Relaxed point defects in BeSnP2 (I-42d)

Each is one defect in a periodic cell, named by the atoms that it adds and removes. Nearby atoms may have rearranged, and its site needn't be the most stable one. Unless it was free, the lattice is the bulk crystal's, which may come from another functional.

One interstitial Ni atom (Be12NiP24Sn12, charge +2, atomic moments summing to 1.7 μB), relaxed in HSE06:
49
Lattice="2.7038 -8.1115 -5.4369 2.7038 8.1115 -5.4369 8.1115 -2.7038 5.4369" pbc="T T T"
Be 5.513 -2.653 -8.107
P 4.045 -3.839 -6.872
P 6.775 -1.587 -6.766
P 4.089 1.596 -6.839
Be 2.8 2.66 -5.499
Sn 5.402 -5.431 -5.447
Be 8.085 -2.693 -5.416
Sn 5.415 0.015 -5.41
Sn 10.776 0.019 -5.389
Be 2.726 8.077 -5.447
P 3.767 -6.771 -4.088
P 7.008 -4.056 -4.09
P 12.426 -4.129 -4.112
P 3.777 -1.349 -4.095
P 7.073 1.35 -4.067
P 3.934 4.037 -4.129
P 9.194 -1.376 -4.044
Sn 5.406 -8.086 -2.724
Be 2.716 -5.399 -2.747
Be 8.08 -5.397 -2.717
Sn 5.403 -2.7 -2.726
Sn 10.81 -2.747 -2.695
Be 2.723 0.02 -2.735
Be 8.115 -0.035 -2.687
Sn 5.43 2.633 -2.69
P 6.755 -6.483 -1.354
P 4.057 -4.329 -1.369
P 9.436 -4.333 -1.35
P 6.746 -1.072 -1.355
P 1.362 -1.045 -1.386
P 6.678 4.39 -1.411
P 9.36 -9.819 -1.272
P 4.047 1.057 -1.347
P 9.461 1.134 -1.3
Sn 2.773 -2.629 -0.066
Sn 7.966 2.779 -0.077
Be 5.416 -5.393 -0.009
Be 10.794 -5.382 -0.027
Sn 8.101 -2.682 -0.011
Be 5.408 -0.007 -0.004
P 9.743 -6.753 1.354
P 6.494 -4.049 1.364
P 4.335 -1.323 1.374
P 9.711 -1.28 1.389
P 6.459 1.352 1.368
Ni 9.755 1.359 1.397
Sn 8.131 -5.381 2.712
Be 5.387 -2.717 2.686
Sn 7.944 -0.1 2.816

One interstitial Ni atom (Be12NiP24Sn12, charge +1, atomic moments summing to 0.9 μB), loosely relaxed in HSE06:
49
Lattice="2.7038 -8.1115 -5.4369 2.7038 8.1115 -5.4369 8.1115 -2.7038 5.4369" pbc="T T T"
Be 5.423 -2.706 -8.174
P 4.109 -3.765 -6.763
P 6.749 -1.617 -6.8
P 4.055 1.638 -6.801
Be 8.102 -2.696 -5.454
Be 2.716 -8.112 -5.43
Sn 5.44 -5.424 -5.414
Be 2.724 -2.702 -5.432
Sn 5.399 0.009 -5.441
Sn 10.805 0.004 -5.415
Sn 5.411 5.41 -5.422
P 3.791 -6.76 -4.074
P 7.045 -4.044 -4.07
P 12.453 -4.038 -4.06
P 9.188 -1.364 -4.086
P 3.771 -1.336 -4.081
P 7.026 1.36 -4.096
P 3.773 4.05 -4.089
Sn 5.364 -2.737 -2.751
Be 8.112 0.002 -2.774
Sn 5.415 -8.116 -2.727
Be 2.704 -5.412 -2.732
Be 8.099 -5.394 -2.685
Sn 10.82 -2.685 -2.718
Be 2.721 -0.008 -2.688
Sn 5.404 2.705 -2.741
P 6.764 -6.494 -1.359
P 9.499 -4.355 -1.375
P 4.039 -4.336 -1.351
P 6.772 -1.118 -1.429
P 4.075 1.084 -1.362
P 9.456 1.12 -1.413
P 6.739 4.358 -1.39
P 9.434 -9.764 -1.325
P 1.364 -1.068 -1.344
Be 5.407 -5.414 -0.018
Sn 8.105 -2.795 -0.017
Be 5.42 -0.004 -0.015
Be 10.811 0.015 -0.03
Sn 8.12 2.796 -0.014
Ni 8.073 -0.031 0.257
P 9.752 -6.759 1.349
P 4.343 -1.339 1.348
P 9.73 -1.339 1.344
P 6.471 -4.074 1.365
P 6.503 1.352 1.352
Sn 8.156 -5.375 2.691
Be 5.405 -2.697 2.696
Sn 8.115 0.002 2.88

One interstitial Ni atom (Be12NiP24Sn12), relaxed in HSE06:
49
Lattice="2.7038 -8.1115 -5.4369 2.7038 8.1115 -5.4369 8.1115 -2.7038 5.4369" pbc="T T T"
Be 5.413 -2.714 -8.172
P 4.083 -3.766 -6.77
P 6.755 -1.63 -6.803
P 4.052 1.63 -6.811
Be 8.116 -2.71 -5.46
Sn 5.402 0.003 -5.452
Sn 5.429 -5.405 -5.427
Be 2.713 -2.7 -5.434
P 3.795 -6.762 -4.078
P 12.446 -4.052 -4.072
P 7.044 -4.047 -4.074
P 9.191 -1.363 -4.095
P 3.78 -1.347 -4.078
P 7.026 1.359 -4.098
P 3.774 4.049 -4.095
Be 8.11 -0.003 -2.77
Sn 5.415 -8.111 -2.712
Be 2.708 -5.411 -2.731
Be 8.117 -5.399 -2.716
Sn 5.4 -2.71 -2.723
Sn 10.809 -2.704 -2.719
Be 2.711 -0.005 -2.717
Sn 5.4 2.701 -2.732
P 6.767 -6.482 -1.361
P 4.049 -4.33 -1.361
P 9.474 -4.336 -1.357
P 1.36 -1.07 -1.356
P 6.773 -1.073 -1.395
P 4.061 1.08 -1.358
P 9.45 1.074 -1.396
P 6.759 4.329 -1.381
P 9.451 -9.755 -1.34
Sn 8.11 -8.107 0.001
Be 5.406 -5.406 -0.017
Sn 2.708 -2.701 0.003
Sn 8.12 -2.715 0.001
Be 0.006 -0.004 0.001
Be 5.43 -0.007 -0.021
Be 10.799 0.001 -0.027
Sn 8.112 2.726 0.004
Ni 8.105 0.012 0.313
P 9.738 -6.754 1.36
P 6.484 -4.055 1.351
P 4.337 -1.34 1.351
P 9.754 -1.338 1.363
P 6.472 1.348 1.362
Sn 8.118 -5.389 2.715
Be 5.409 -2.701 2.698
Sn 8.114 0.007 2.819

One interstitial Ni atom (Be12NiP24Sn12, charge +4), relaxed in HSE06:
49
Lattice="2.7038 -8.1115 -5.4369 2.7038 8.1115 -5.4369 8.1115 -2.7038 5.4369" pbc="T T T"
Be 5.538 -2.662 -8.098
P 4.034 -3.835 -6.944
P 4.109 1.587 -6.855
P 6.812 -1.609 -6.793
Sn 5.381 -5.434 -5.483
Be 2.838 2.64 -5.473
Be 8.094 -2.702 -5.399
Sn 5.436 0.007 -5.414
Sn 10.785 0.021 -5.386
Be 8.094 2.739 -5.395
Be 2.743 8.043 -5.446
P 3.939 4.002 -4.152
P 3.757 -6.779 -4.103
P 12.449 -4.17 -4.118
P 6.977 -4.04 -4.109
P 3.772 -1.337 -4.129
P 7.097 1.335 -4.071
P 9.214 -1.377 -4.049
Be 2.714 -5.415 -2.759
Sn 5.403 -8.082 -2.725
Be 8.027 -5.342 -2.699
Sn 10.835 -2.765 -2.683
Sn 5.375 -2.686 -2.736
Be 2.725 0.037 -2.742
Sn 5.44 2.641 -2.67
Be 8.099 5.399 -2.706
Be 8.103 -0.035 -2.634
P 6.745 -6.474 -1.361
P 4.061 -4.351 -1.392
P 9.408 -4.316 -1.356
P 6.72 -1.059 -1.352
P 1.386 -1.031 -1.399
P 4.038 1.055 -1.365
P 6.719 4.376 -1.395
P 9.394 -9.811 -1.287
P 9.498 1.113 -1.253
Sn 2.771 -2.644 -0.051
Be 10.756 -5.354 -0.029
Sn 8.099 -2.639 -0.002
Be 5.359 -0.012 -0.001
Sn 7.945 2.725 -0.016
P 9.751 -6.747 1.346
P 6.51 -4.039 1.366
P 4.342 -1.343 1.374
P 9.726 -1.234 1.377
P 6.357 1.357 1.368
Ni 9.795 1.374 1.402
Sn 8.136 -5.386 2.749
Sn 7.909 -0.062 2.76
